Relaxed structures from a DFT study of C substituting for Si at the (111) twin boundary in MnP-type NiSi

They can include metastable forms and reference structures, such as a clean host or a free molecule. Learned potentials proposed many of the starting structures, and made any amorphous part.

A slab (1 C, 120 Ni and 119 Si atoms), relaxed in r2SCAN with the first 42 atoms held:
240
Lattice="10.3848 6.2326 0 -7.9396 6.2326 0 0 0 37.08" pbc="T T F"
Si -6.46 6.604 17.323
Si -0.352 6.603 17.323
Si 5.756 6.603 17.323
Ni -4.723 5.061 17.432
Ni 1.385 5.062 17.432
Ni 7.494 5.061 17.432
Si -2.501 4.282 17.643
Si 3.607 4.282 17.643
Si 1.776 10.515 17.643
Ni 2.162 2.571 17.686
Si -0.055 3.265 17.675
Ni 0.33 8.804 17.686
Ni 6.438 8.804 17.686
Si -1.886 9.498 17.675
Si 4.222 9.498 17.675
Si -4.05 7.264 17.844
Si 2.059 7.263 17.844
Si 8.167 7.263 17.844
Ni 0.085 1.333 18.978
Ni -0.811 5.036 18.977
Ni 5.298 5.035 18.977
Ni -1.746 7.565 18.978
Ni 4.362 7.565 18.978
Ni 3.466 11.268 18.977
Si -4.04 7.27 20.108
Si 2.068 7.269 20.108
Si 8.176 7.269 20.108
Ni 2.168 2.575 20.275
Si -0.048 3.268 20.272
Si -2.494 4.283 20.309
Si 3.614 4.283 20.309
Ni 0.337 8.808 20.275
Ni 6.445 8.808 20.275
Si -1.879 9.5 20.272
Si 4.229 9.5 20.272
Si 1.783 10.516 20.309
Ni -4.713 5.064 20.511
Ni 1.395 5.064 20.511
Ni 7.504 5.064 20.511
Si -6.449 6.605 20.629
Si -0.341 6.605 20.629
Si 5.767 6.605 20.629
Ni -0.933 0.986 6.491
Ni -2.726 7.128 6.48
Ni -1.526 4.869 6.901
C 2.537 5.262 6.909
Ni 3.139 6.96 6.906
Ni 2.577 11.121 6.89
Ni 4.307 4.776 7.043
Si -5.619 5.18 7.218
Si 6.536 5.253 7.186
Si 0.67 5.342 7.286
Si 4.38 2.649 7.5
Si -1.78 2.775 7.478
Si -1.084 8.157 7.473
Si 0.753 1.864 7.564
Ni 2.242 3.549 7.591
Ni -3.947 3.59 7.629
Si 4.924 8.138 7.554
Si 2.521 9.023 7.567
Ni 0.314 9.912 7.576
Ni 7.117 7.361 7.822
Ni -5.036 7.277 7.914
Si -3.298 5.732 8.034
Si 8.834 5.825 8.047
Ni 0.982 7.463 7.978
Ni -7.139 6.186 8.844
Ni -1.012 6.227 8.822
Ni 5.079 6.216 8.825
Ni -0.095 3.704 8.868
Ni 5.947 3.703 8.877
Ni 4.163 9.954 9.001
Si -3.997 4.021 9.807
Si 2.125 4.039 9.771
Si 0.257 10.236 9.773
Ni -2.248 2.518 9.901
Ni 3.867 2.505 9.928
Ni 2.038 8.756 9.98
Si 0.009 1.755 10.103
Si -5.472 6.972 10.142
Si 6.746 6.98 10.088
Si 4.27 7.941 10.117
Si -1.811 7.997 10.102
Si 0.641 6.994 10.159
Ni -3.217 6.211 10.297
Ni 2.829 6.208 10.345
Ni 8.983 6.206 10.312
Si 4.553 4.684 10.445
Si -1.494 4.653 10.457
Si 2.755 10.894 10.52
Ni -5.384 4.982 11.295
Ni 0.725 4.986 11.268
Ni 6.818 4.986 11.257
Ni 1.701 2.5 11.522
Ni -0.135 8.739 11.543
Ni 5.963 8.724 11.528
Si -2.16 2.808 12.194
Si 3.954 2.823 12.205
Si 2.123 9.049 12.248
Ni -0.445 1.285 12.436
Ni -2.276 7.531 12.429
Ni 3.842 7.534 12.468
Si 8.533 5.748 12.594
Si -3.664 5.76 12.594
Si 2.443 5.762 12.59
Si -6.133 6.745 12.674
Si -0.028 6.746 12.678
Si 6.077 6.738 12.653
Ni -1.422 4.979 12.774
Ni 4.673 4.984 12.778
Ni 2.847 11.222 12.812
Si 0.283 3.446 13.01
Si -1.553 9.695 13.022
Si 4.561 9.688 13.035
Ni -3.554 3.759 13.731
Ni 2.546 3.758 13.731
Ni 0.713 9.992 13.752
Ni -4.408 7.507 13.988
Ni 1.7 7.501 14
Ni 7.801 7.502 13.978
Si -0.324 1.555 14.724
Si -2.153 7.792 14.725
Si 3.957 7.795 14.746
Ni -6.542 6.265 14.982
Ni -0.435 6.263 14.979
Ni 5.67 6.266 14.976
Si -1.843 4.519 15.079
Si 4.264 4.518 15.078
Si 2.433 10.753 15.096
Si -4.305 5.504 15.168
Si 1.8 5.497 15.17
Si 7.904 5.507 15.172
Ni 0.401 3.72 15.299
Ni -1.428 9.954 15.309
Ni 4.686 9.958 15.317
Si 2.117 2.203 15.478
Si 0.282 8.431 15.483
Si 6.397 8.434 15.477
Ni -1.717 2.547 16.215
Ni -3.548 8.781 16.217
Ni 2.559 8.78 16.225
Ni -2.573 6.267 16.492
Ni 3.534 6.265 16.495
Ni 9.644 6.269 16.496
Ni -2.56 6.27 21.451
Ni 3.548 6.27 21.451
Ni 9.656 6.27 21.45
Ni -1.708 2.551 21.734
Ni -3.539 8.784 21.734
Ni 2.57 8.784 21.734
Si 2.128 2.2 22.477
Si 0.296 8.433 22.477
Si 6.404 8.433 22.477
Ni 0.418 3.722 22.634
Ni -1.413 9.954 22.634
Ni 4.695 9.954 22.634
Si -4.299 5.506 22.773
Si 1.809 5.506 22.773
Si 7.917 5.506 22.773
Si -1.832 4.523 22.87
Si 4.276 4.523 22.87
Si 2.445 10.756 22.87
Ni -6.535 6.267 22.979
Ni -0.426 6.267 22.979
Ni 5.682 6.267 22.979
Si -0.311 1.56 23.217
Si -2.142 7.793 23.217
Si 3.966 7.793 23.217
Ni -4.397 7.506 23.961
Ni 1.711 7.506 23.961
Ni 7.819 7.506 23.961
Ni -3.55 3.762 24.211
Ni 2.558 3.762 24.211
Ni 0.726 9.995 24.211
Si 0.297 3.451 24.923
Si -1.534 9.684 24.923
Si 4.574 9.684 24.923
Ni -1.416 4.989 25.171
Ni 4.692 4.989 25.171
Ni 2.86 11.222 25.172
Si -3.661 5.759 25.341
Si 2.447 5.76 25.341
Si 8.555 5.76 25.341
Si -6.113 6.743 25.293
Si -0.005 6.743 25.293
Si 6.103 6.743 25.293
Ni -0.422 1.291 25.507
Ni -2.254 7.524 25.507
Ni 3.854 7.524 25.507
Si -2.145 2.817 25.723
Si 3.963 2.817 25.723
Si 2.132 9.049 25.723
Ni 1.708 2.499 26.434
Ni -0.124 8.732 26.434
Ni 5.985 8.732 26.434
Ni -5.367 4.979 26.663
Ni 0.741 4.979 26.663
Ni 6.849 4.979 26.663
Si -1.504 4.682 27.48
Si 4.604 4.682 27.48
Si 2.773 10.915 27.48
Ni -3.214 6.214 27.619
Ni 2.894 6.214 27.619
Ni 9.002 6.214 27.619
Si 0.032 1.731 27.831
Si -1.8 7.963 27.831
Si 4.309 7.963 27.831
Si -5.475 6.953 27.868
Si 0.633 6.953 27.867
Si 6.741 6.953 27.867
Ni -2.243 2.501 27.986
Ni 3.865 2.501 27.986
Ni 2.034 8.733 27.986
Si -3.955 4.056 28.172
Si 2.153 4.056 28.172
Si 0.321 10.288 28.172
Ni -0.108 3.717 28.952
Ni 6 3.717 28.952
Ni 4.169 9.95 28.952
Ni -7.187 6.204 29.25
Ni -1.079 6.204 29.25
Ni 5.029 6.204 29.25
Si -3.224 5.889 30.006
Si 2.884 5.889 30.006
Si 8.992 5.889 30.006
Ni -5.086 7.36 30.094
Ni 1.022 7.36 30.094
Ni 7.131 7.36 30.094
Si -1.766 2.761 30.347
Si 4.342 2.761 30.347
Ni -3.908 3.618 30.337
Ni 2.2 3.618 30.337
Si 2.51 8.994 30.347
Ni 0.368 9.85 30.337
Si 0.617 1.975 30.392
Si -1.214 8.208 30.392
Si 4.894 8.208 30.392
Si -5.508 5.212 30.598
Si 0.6 5.212 30.598
Si 6.708 5.212 30.598

A slab (1 C, 120 Ni and 119 Si atoms), relaxed in r2SCAN with the first 42 atoms held:
240
Lattice="10.3848 6.2326 0 -7.9396 6.2326 0 0 0 37.08" pbc="T T F"
Si -6.46 6.604 17.323
Si -0.352 6.603 17.323
Si 5.756 6.603 17.323
Ni -4.723 5.061 17.432
Ni 1.385 5.062 17.432
Ni 7.494 5.061 17.432
Si -2.501 4.282 17.643
Si 3.607 4.282 17.643
Si 1.776 10.515 17.643
Ni 2.162 2.571 17.686
Si -0.055 3.265 17.675
Ni 0.33 8.804 17.686
Ni 6.438 8.804 17.686
Si -1.886 9.498 17.675
Si 4.222 9.498 17.675
Si -4.05 7.264 17.844
Si 2.059 7.263 17.844
Si 8.167 7.263 17.844
Ni 0.085 1.333 18.978
Ni -0.811 5.036 18.977
Ni 5.298 5.035 18.977
Ni -1.746 7.565 18.978
Ni 4.362 7.565 18.978
Ni 3.466 11.268 18.977
Si -4.04 7.27 20.108
Si 2.068 7.269 20.108
Si 8.176 7.269 20.108
Ni 2.168 2.575 20.275
Si -0.048 3.268 20.272
Si -2.494 4.283 20.309
Si 3.614 4.283 20.309
Ni 0.337 8.808 20.275
Ni 6.445 8.808 20.275
Si -1.879 9.5 20.272
Si 4.229 9.5 20.272
Si 1.783 10.516 20.309
Ni -4.713 5.064 20.511
Ni 1.395 5.064 20.511
Ni 7.504 5.064 20.511
Si -6.449 6.605 20.629
Si -0.341 6.605 20.629
Si 5.767 6.605 20.629
Ni 3.288 7.245 6.525
Ni -2.967 7.331 6.474
Ni -1.796 5.168 6.721
Ni 4.337 4.911 6.808
Ni 2.551 11.084 6.832
Si 6.504 5.277 7.147
Si 0.376 5.199 7.19
Si -5.686 5.303 7.184
Si -1.958 3.122 7.387
Si 4.25 2.87 7.534
Si -1.177 8.113 7.474
Si 4.969 8.2 7.513
Si 2.43 9.027 7.51
Ni 0.252 9.858 7.549
Ni 2.019 3.554 7.643
Ni -4.069 3.743 7.569
C 1.041 1.969 7.742
Ni 7.159 7.445 7.838
Si 8.785 5.777 7.873
Ni 0.98 7.339 7.851
Ni -5.212 7.455 7.851
Ni -0.673 1.539 8.021
Si 2.678 5.769 8.015
Si -3.423 5.909 8.073
Ni -7.099 6.164 8.844
Ni -1.069 6.211 8.832
Ni 5.036 6.234 8.755
Ni 5.941 3.714 8.898
Ni 4.123 9.945 8.938
Ni -0.14 3.718 8.988
Si 0.246 10.27 9.736
Si -4.015 4.045 9.773
Si 2.104 4.039 9.817
Ni 3.856 2.535 9.945
Ni -2.266 2.551 9.927
Ni 2.001 8.765 9.911
Si -5.461 6.986 10.138
Si 0.614 6.989 10.108
Si 6.709 6.998 10.076
Si -1.83 7.999 10.1
Si 4.259 7.988 10.096
Si 0.003 1.747 10.221
Ni 8.945 6.224 10.227
Ni -3.238 6.229 10.334
Ni 2.848 6.22 10.289
Si -1.526 4.675 10.498
Si 4.593 4.696 10.466
Si 2.728 10.908 10.482
Ni -5.396 4.99 11.285
Ni 0.708 4.994 11.288
Ni 6.828 5.002 11.254
Ni 1.698 2.505 11.549
Ni -0.14 8.745 11.511
Ni 5.957 8.733 11.504
Si -2.163 2.808 12.211
Si 3.956 2.825 12.224
Si 2.115 9.045 12.204
Ni -2.277 7.531 12.436
Ni 3.83 7.521 12.426
Ni -0.451 1.281 12.462
Si -3.678 5.762 12.611
Si 2.433 5.758 12.596
Si 8.545 5.753 12.566
Si -6.14 6.739 12.686
Si -0.034 6.757 12.667
Si 6.084 6.752 12.657
Ni -1.43 4.985 12.796
Ni 4.684 4.99 12.784
Ni 2.849 11.205 12.797
Si 0.276 3.458 13.038
Si -1.545 9.694 13.014
Si 4.559 9.677 13.019
Ni -3.565 3.757 13.732
Ni 2.546 3.763 13.742
Ni 0.715 9.994 13.727
Ni -4.411 7.509 13.994
Ni 1.696 7.506 13.985
Ni 7.804 7.5 13.987
Si -0.325 1.556 14.743
Si -2.152 7.793 14.727
Si 3.952 7.787 14.724
Ni -6.545 6.261 14.987
Ni -0.436 6.264 14.98
Ni 5.674 6.265 14.973
Si -1.847 4.518 15.085
Si 4.266 4.521 15.083
Si 2.428 10.748 15.085
Si -4.312 5.502 15.172
Si 1.799 5.506 15.171
Si 7.908 5.503 15.168
Ni 0.404 3.722 15.315
Ni -1.425 9.955 15.302
Ni 4.68 9.95 15.305
Si 2.115 2.201 15.482
Si 0.287 8.435 15.477
Si 6.393 8.433 15.477
Ni -1.72 2.548 16.223
Ni -3.548 8.781 16.218
Ni 2.56 8.778 16.218
Ni -2.574 6.268 16.493
Ni 3.537 6.267 16.494
Ni 9.642 6.264 16.496
Ni -2.56 6.27 21.451
Ni 3.548 6.27 21.45
Ni 9.656 6.27 21.451
Ni -1.707 2.551 21.734
Ni -3.539 8.784 21.734
Ni 2.57 8.784 21.734
Si 2.128 2.2 22.477
Si 0.296 8.433 22.477
Si 6.404 8.433 22.477
Ni 0.418 3.722 22.634
Ni -1.413 9.954 22.634
Ni 4.695 9.954 22.634
Si -4.299 5.506 22.773
Si 1.809 5.507 22.773
Si 7.917 5.507 22.773
Si -1.832 4.523 22.87
Si 4.276 4.524 22.87
Si 2.445 10.756 22.87
Ni -6.534 6.267 22.979
Ni -0.426 6.267 22.978
Ni 5.682 6.267 22.979
Si -0.311 1.56 23.217
Si -2.142 7.793 23.217
Si 3.966 7.793 23.217
Ni -4.397 7.506 23.961
Ni 1.711 7.506 23.961
Ni 7.819 7.506 23.961
Ni -3.55 3.762 24.21
Ni 2.558 3.762 24.21
Ni 0.727 9.995 24.21
Si 0.297 3.452 24.923
Si -1.534 9.684 24.923
Si 4.574 9.684 24.923
Ni -1.416 4.99 25.171
Ni 4.692 4.99 25.171
Ni 2.861 11.222 25.171
Si -3.661 5.76 25.341
Si 2.448 5.76 25.341
Si 8.556 5.76 25.341
Si -6.113 6.744 25.293
Si -0.004 6.743 25.293
Si 6.104 6.744 25.293
Ni -0.422 1.292 25.507
Ni -2.254 7.524 25.507
Ni 3.855 7.524 25.507
Si -2.145 2.817 25.722
Si 3.963 2.817 25.722
Si 2.132 9.05 25.722
Ni 1.708 2.499 26.433
Ni -0.123 8.732 26.433
Ni 5.985 8.732 26.433
Ni -5.367 4.979 26.662
Ni 0.741 4.979 26.662
Ni 6.85 4.979 26.662
Si -1.503 4.682 27.48
Si 4.605 4.683 27.48
Si 2.773 10.915 27.48
Ni -3.214 6.214 27.618
Ni 2.895 6.215 27.618
Ni 9.003 6.214 27.619
Si 0.032 1.731 27.831
Si -1.799 7.964 27.831
Si 4.309 7.964 27.831
Si -5.475 6.954 27.867
Si 0.633 6.954 27.867
Si 6.741 6.954 27.867
Ni -2.242 2.501 27.985
Ni 3.866 2.501 27.985
Ni 2.034 8.734 27.985
Si -3.955 4.056 28.172
Si 2.153 4.056 28.172
Si 0.322 10.289 28.172
Ni -0.107 3.718 28.951
Ni 6.001 3.718 28.951
Ni 4.169 9.95 28.951
Ni -7.186 6.205 29.25
Ni -1.078 6.205 29.25
Ni 5.03 6.205 29.25
Si -3.223 5.889 30.006
Si 2.884 5.889 30.005
Si 8.993 5.889 30.006
Ni -5.085 7.36 30.093
Ni 1.023 7.36 30.094
Ni 7.132 7.36 30.094
Si -1.765 2.762 30.346
Si 4.343 2.761 30.346
Ni -3.907 3.618 30.337
Ni 2.201 3.618 30.337
Si 2.511 8.994 30.346
Ni 0.369 9.851 30.337
Si 0.618 1.976 30.392
Si -1.213 8.208 30.392
Si 4.895 8.209 30.392
Si -5.507 5.213 30.597
Si 0.601 5.212 30.597
Si 6.709 5.213 30.597

A slab (120 Ni and 120 Si atoms), relaxed in r2SCAN with the first 42 atoms held:
240
Lattice="10.3848 6.2326 0 -7.9396 6.2326 0 0 0 37.08" pbc="T T F"
Si -6.46 6.604 17.323
Si -0.352 6.603 17.323
Si 5.756 6.603 17.323
Ni -4.723 5.061 17.432
Ni 1.385 5.062 17.432
Ni 7.494 5.061 17.432
Si -2.501 4.282 17.643
Si 3.607 4.282 17.643
Si 1.776 10.515 17.643
Ni 2.162 2.571 17.686
Si -0.055 3.265 17.675
Ni 0.33 8.804 17.686
Ni 6.438 8.804 17.686
Si -1.886 9.498 17.675
Si 4.222 9.498 17.675
Si -4.05 7.264 17.844
Si 2.059 7.263 17.844
Si 8.167 7.263 17.844
Ni 0.085 1.333 18.978
Ni -0.811 5.036 18.977
Ni 5.298 5.035 18.977
Ni -1.746 7.565 18.978
Ni 4.362 7.565 18.978
Ni 3.466 11.268 18.977
Si -4.04 7.27 20.108
Si 2.068 7.269 20.108
Si 8.176 7.269 20.108
Ni 2.168 2.575 20.275
Si -0.048 3.268 20.272
Si -2.494 4.283 20.309
Si 3.614 4.283 20.309
Ni 0.337 8.808 20.275
Ni 6.445 8.808 20.275
Si -1.879 9.5 20.272
Si 4.229 9.5 20.272
Si 1.783 10.516 20.309
Ni -4.713 5.064 20.511
Ni 1.395 5.064 20.511
Ni 7.504 5.064 20.511
Si -6.449 6.605 20.629
Si -0.341 6.605 20.629
Si 5.767 6.605 20.629
Ni -2.859 7.283 6.47
Ni 3.201 7.265 6.464
Ni -1.696 5.084 6.71
Ni 4.289 4.988 6.755
Ni 2.534 11.152 6.887
Si 6.437 5.218 7.117
Si 0.465 5.203 7.178
Si -5.676 5.355 7.21
Si -2.017 3.053 7.338
Si 0.964 1.871 7.397
Si 4.368 2.91 7.45
Ni -4.117 3.702 7.534
Si -1.166 8.132 7.527
Si 4.89 8.168 7.493
Si 2.418 9.06 7.489
Ni 2.181 3.679 7.592
Ni 0.258 9.84 7.569
Ni 7.03 7.418 7.803
Si 8.665 5.725 7.882
Ni -4.959 7.416 7.915
Ni 0.982 7.362 7.85
Si -3.331 5.805 8.033
Si 2.713 5.856 8.061
Ni -0.936 1.436 8.192
Ni -1.05 6.2 8.815
Ni 5.019 6.217 8.781
Ni -0.157 3.708 8.919
Ni -7.069 6.17 8.873
Ni 4.099 9.937 8.918
Ni 5.979 3.716 8.952
Si -4.033 4.026 9.745
Si 2.067 4.021 9.781
Si 0.266 10.267 9.769
Ni 3.863 2.566 9.913
Ni 2.003 8.761 9.918
Ni -2.29 2.547 9.958
Si -5.458 7.023 10.141
Si 0.625 6.979 10.108
Si 6.708 6.986 10.071
Si -1.831 7.979 10.112
Si 4.257 7.99 10.099
Si 0.029 1.757 10.206
Ni -3.247 6.223 10.294
Ni 2.858 6.217 10.32
Ni 8.94 6.215 10.258
Si -1.524 4.671 10.482
Si 4.593 4.688 10.486
Si 2.727 10.901 10.495
Ni -5.4 4.999 11.259
Ni 0.712 4.99 11.286
Ni 6.828 5.002 11.27
Ni -0.142 8.737 11.516
Ni 5.96 8.731 11.5
Ni 1.708 2.516 11.559
Si -2.159 2.813 12.219
Si 3.961 2.823 12.208
Si 2.118 9.043 12.21
Ni -2.274 7.523 12.436
Ni 3.838 7.523 12.43
Ni -0.447 1.291 12.455
Si -3.677 5.756 12.585
Si 2.435 5.758 12.606
Si 8.552 5.757 12.576
Si -6.136 6.741 12.681
Si -0.032 6.752 12.669
Si 6.09 6.754 12.664
Ni -1.429 4.985 12.793
Ni 4.689 4.991 12.792
Ni 2.858 11.206 12.805
Si 0.28 3.462 13.042
Si -1.546 9.689 13.018
Si 4.568 9.683 13.012
Ni -3.561 3.76 13.732
Ni 2.553 3.761 13.742
Ni 0.716 9.994 13.729
Ni -4.405 7.506 13.988
Ni 1.697 7.508 13.987
Ni 7.81 7.503 13.992
Si -0.32 1.558 14.74
Si -2.15 7.79 14.728
Si 3.954 7.788 14.726
Ni -6.54 6.261 14.986
Ni -0.434 6.263 14.983
Ni 5.676 6.266 14.975
Si -1.844 4.517 15.085
Si 4.267 4.522 15.087
Si 2.429 10.749 15.088
Si -4.308 5.503 15.168
Si 1.802 5.506 15.171
Si 7.909 5.502 15.169
Ni 0.409 3.722 15.32
Ni -1.425 9.954 15.303
Ni 4.681 9.954 15.3
Si 2.121 2.198 15.48
Si 0.287 8.435 15.478
Si 6.394 8.435 15.477
Ni -1.718 2.548 16.222
Ni -3.547 8.78 16.217
Ni 2.562 8.779 16.219
Ni -2.574 6.267 16.492
Ni 3.538 6.268 16.497
Ni 9.642 6.266 16.495
Ni 3.549 6.27 21.45
Ni -2.559 6.27 21.45
Ni 9.657 6.27 21.45
Ni -1.706 2.55 21.734
Ni -3.537 8.783 21.734
Ni 2.571 8.783 21.734
Si 2.13 2.198 22.476
Si 0.299 8.431 22.476
Si 6.407 8.431 22.476
Ni 0.421 3.72 22.633
Ni -1.41 9.953 22.633
Ni 4.697 9.953 22.633
Si -4.297 5.504 22.772
Si 1.811 5.504 22.772
Si 7.92 5.504 22.772
Si -1.829 4.522 22.869
Si 4.279 4.523 22.869
Si 2.448 10.755 22.869
Ni -6.532 6.265 22.978
Ni -0.424 6.265 22.978
Ni 5.684 6.265 22.978
Si -0.308 1.559 23.216
Si -2.139 7.792 23.216
Si 3.969 7.792 23.216
Ni -4.393 7.504 23.96
Ni 1.715 7.504 23.96
Ni 7.823 7.504 23.96
Ni -3.546 3.759 24.21
Ni 2.562 3.759 24.21
Ni 0.731 9.992 24.21
Si 0.302 3.448 24.922
Si -1.529 9.681 24.922
Si 4.579 9.681 24.922
Ni -1.411 4.987 25.17
Ni 4.697 4.987 25.17
Ni 2.866 11.219 25.17
Si -3.655 5.757 25.34
Si 2.453 5.757 25.34
Si 8.561 5.757 25.34
Si -6.107 6.74 25.292
Si 0.001 6.739 25.292
Si 6.109 6.739 25.292
Ni -0.417 1.288 25.506
Ni -2.248 7.521 25.506
Ni 3.86 7.521 25.506
Si -2.139 2.814 25.721
Si 3.969 2.814 25.721
Si 2.138 9.047 25.721
Ni 1.715 2.495 26.432
Ni -0.117 8.728 26.432
Ni 5.991 8.728 26.432
Ni -5.36 4.975 26.66
Ni 0.748 4.975 26.661
Ni 6.856 4.975 26.66
Si -1.496 4.678 27.479
Si 4.612 4.678 27.479
Si 2.781 10.91 27.479
Ni -3.206 6.21 27.616
Ni 2.902 6.21 27.616
Ni 9.01 6.21 27.616
Si 0.04 1.726 27.83
Si -1.792 7.958 27.83
Si 4.316 7.958 27.83
Si -5.467 6.949 27.865
Si 0.641 6.949 27.865
Si 6.749 6.949 27.865
Ni -2.235 2.496 27.983
Ni 3.874 2.496 27.983
Ni 2.042 8.729 27.984
Si -3.947 4.052 28.17
Si 2.161 4.052 28.17
Si 0.329 10.284 28.17
Ni -0.099 3.712 28.949
Ni 6.009 3.713 28.949
Ni 4.178 9.945 28.95
Ni -7.178 6.199 29.248
Ni -1.07 6.199 29.248
Ni 5.038 6.199 29.248
Si -3.215 5.884 30.004
Si 2.893 5.883 30.004
Si 9.001 5.884 30.004
Ni -5.076 7.354 30.091
Ni 1.032 7.354 30.091
Ni 7.14 7.354 30.091
Si -1.757 2.756 30.344
Si 4.351 2.756 30.344
Ni -3.899 3.612 30.335
Ni 2.209 3.612 30.335
Si 2.52 8.989 30.345
Ni 0.378 9.845 30.335
Si 0.626 1.971 30.39
Si -1.205 8.203 30.39
Si 4.903 8.203 30.39
Si -5.499 5.207 30.596
Si 0.609 5.207 30.596
Si 6.717 5.207 30.596
